Relaxed structures: Y3InS

Films of Y3InS with (100) faces were cut to different thicknesses. Each has the bulk's composition, and bare surfaces. Indices refer to the conventional cell of the ordered crystal (Cmcm). The in-plane lattice was held at the bulk's, and all atoms relaxed.

Y3InS (Cmcm), relaxed in PBEsol:
{"group": "Cmcm", "cell": {"a": 3.896, "b": 12.717, "c": 10.246}, "sites": [["In", "4c", 0, 0.2507, 0.25], ["S", "4a", 0, 0, 0], ["Y", "4c", 0, 0.0529, 0.75], ["Y", "8f", 0, 0.3619, 0.5493]]}

The (100) surface of Y3InS (Cmcm), 3.9 Å film, relaxed in r2SCAN:
20
Lattice="12.9794 0 0 0 10.315 0 0 0 14.9475" pbc="T T F"
S 6.49 0 6.115
S 6.49 5.158 6.115
Y 6.579 2.579 6.528
Y 6.4 7.736 6.528
Y 11.266 0.089 6.701
Y 11.266 5.069 6.701
Y 1.713 5.246 6.701
Y 1.713 10.226 6.701
In 3.211 2.579 7.375
In 9.768 7.736 7.375
In 9.701 2.579 7.572
In 3.278 7.736 7.572
Y 4.776 0.089 8.246
Y 4.776 5.069 8.246
Y 8.203 5.246 8.246
Y 8.203 10.226 8.246
Y 0.09 2.579 8.42
Y 12.89 7.736 8.42
S 0 0 8.833
S 0 5.158 8.833

The (100) surface of Y3InS (Cmcm), 3.9 Å film, relaxed in PBEsol:
20
Lattice="12.7176 0 0 0 10.2463 0 0 0 14.9475" pbc="T T F"
S 6.359 0 6.122
S 6.359 5.123 6.122
Y 6.409 2.562 6.554
Y 6.309 7.685 6.554
Y 11.032 0.058 6.715
Y 11.032 5.065 6.715
Y 1.686 5.181 6.715
Y 1.686 10.188 6.715
In 3.154 2.562 7.399
In 9.563 7.685 7.399
In 9.513 2.562 7.548
In 3.205 7.685 7.548
Y 4.673 0.058 8.233
Y 4.673 5.065 8.233
Y 8.045 5.181 8.233
Y 8.045 10.188 8.233
Y 0.05 2.562 8.394
Y 12.668 7.685 8.394
S 0 0 8.825
S 0 5.123 8.825

The (100) surface of Y3InS (Cmcm), 5.8 Å film, relaxed in r2SCAN:
30
Lattice="12.9794 0 0 0 10.315 0 0 0 16.8949" pbc="T T F"
S 6.49 0 6.35
S 6.49 5.158 6.35
Y 11.169 0.453 6.614
In 3.21 2.579 6.622
Y 11.169 4.704 6.614
Y 1.81 5.611 6.614
In 9.769 7.736 6.622
Y 1.81 9.862 6.614
Y 6.924 2.579 6.65
Y 6.056 7.736 6.65
S 0 0 8.447
Y 4.729 0.484 8.447
Y 0.682 2.579 8.447
In 9.645 2.579 8.447
Y 4.729 4.673 8.447
S 0 5.158 8.447
Y 8.25 5.642 8.447
In 3.335 7.736 8.447
Y 12.297 7.736 8.447
Y 8.25 9.831 8.447
Y 6.924 2.579 10.245
Y 6.056 7.736 10.245
Y 11.169 0.453 10.281
In 3.21 2.579 10.273
Y 11.169 4.704 10.281
Y 1.81 5.611 10.281
In 9.769 7.736 10.273
Y 1.81 9.862 10.281
S 6.49 0 10.545
S 6.49 5.158 10.545

The (100) surface of Y3InS (Cmcm), 5.8 Å film, relaxed in PBEsol:
30
Lattice="12.7176 0 0 0 10.2463 0 0 0 16.8949" pbc="T T F"
S 6.359 0 6.358
S 6.359 5.123 6.358
Y 10.933 0.425 6.634
Y 10.933 4.698 6.634
Y 1.785 5.548 6.634
Y 1.785 9.821 6.634
In 3.135 2.562 6.694
Y 6.764 2.562 6.677
Y 5.953 7.685 6.677
In 9.583 7.685 6.694
S 0 0 8.447
Y 4.632 0.43 8.447
Y 0.559 2.562 8.447
In 9.463 2.562 8.447
Y 4.632 4.694 8.447
S 0 5.123 8.447
Y 8.086 5.553 8.447
In 3.255 7.685 8.447
Y 12.158 7.685 8.447
Y 8.086 9.817 8.447
In 3.135 2.562 10.201
Y 6.764 2.562 10.218
Y 5.953 7.685 10.218
In 9.583 7.685 10.201
Y 10.933 0.425 10.261
Y 10.933 4.698 10.261
Y 1.785 5.548 10.261
Y 1.785 9.821 10.261
S 6.359 0 10.537
S 6.359 5.123 10.537

The (100) surface of Y3InS (Cmcm), 7.8 Å film, relaxed in r2SCAN:
40
Lattice="12.9794 0 0 0 10.315 0 0 0 18.8424" pbc="T T F"
S 6.49 0 6.326
S 6.49 5.158 6.326
Y 11.188 0.436 6.579
In 3.105 2.579 6.609
Y 6.996 2.579 6.612
Y 11.188 4.722 6.579
Y 1.791 5.593 6.579
Y 5.983 7.736 6.612
In 9.874 7.736 6.609
Y 1.791 9.879 6.579
In 9.714 2.579 8.241
In 3.265 7.736 8.241
Y 4.707 0.551 8.393
Y 4.707 4.607 8.393
Y 8.273 5.708 8.393
Y 8.273 9.764 8.393
S 0 0 8.48
S 0 5.158 8.48
Y 0.722 2.579 8.613
Y 12.258 7.736 8.613
Y 7.211 2.579 10.229
Y 5.768 7.736 10.229
S 6.49 0 10.362
Y 11.197 0.551 10.45
Y 11.197 4.607 10.45
S 6.49 5.158 10.362
Y 1.783 5.708 10.45
Y 1.783 9.764 10.45
In 3.224 2.579 10.602
In 9.755 7.736 10.602
Y 0.506 2.579 12.231
In 9.595 2.579 12.234
In 3.385 7.736 12.234
Y 12.473 7.736 12.231
Y 4.698 0.436 12.263
Y 4.698 4.722 12.263
Y 8.281 5.593 12.263
Y 8.281 9.879 12.263
S 0 0 12.517
S 0 5.158 12.517

The (100) surface of Y3InS (Cmcm), 7.8 Å film, relaxed in PBEsol:
40
Lattice="12.7176 0 0 0 10.2463 0 0 0 18.8424" pbc="T T F"
S 6.359 0 6.319
S 6.359 5.123 6.319
Y 10.959 0.435 6.634
Y 10.959 4.688 6.634
Y 1.758 5.558 6.634
Y 1.758 9.811 6.634
In 3.028 2.562 6.693
Y 6.873 2.562 6.651
Y 5.845 7.685 6.651
In 9.69 7.685 6.693
Y 4.611 0.498 8.379
In 9.545 2.562 8.357
Y 4.611 4.625 8.379
Y 8.107 5.622 8.379
In 3.173 7.685 8.357
Y 8.107 9.748 8.379
S 0 0 8.513
S 0 5.123 8.513
Y 0.624 2.562 8.634
Y 12.094 7.685 8.634
Y 6.983 2.562 10.209
Y 5.735 7.685 10.209
S 6.359 0 10.329
S 6.359 5.123 10.329
Y 10.97 0.498 10.464
In 3.186 2.562 10.485
Y 10.97 4.625 10.464
Y 1.748 5.622 10.464
In 9.531 7.685 10.485
Y 1.748 9.748 10.464
In 9.387 2.562 12.15
In 3.331 7.685 12.15
Y 4.6 0.435 12.208
Y 0.514 2.562 12.191
Y 4.6 4.688 12.208
Y 8.117 5.558 12.208
Y 12.203 7.685 12.191
Y 8.117 9.811 12.208
S 0 0 12.523
S 0 5.123 12.523
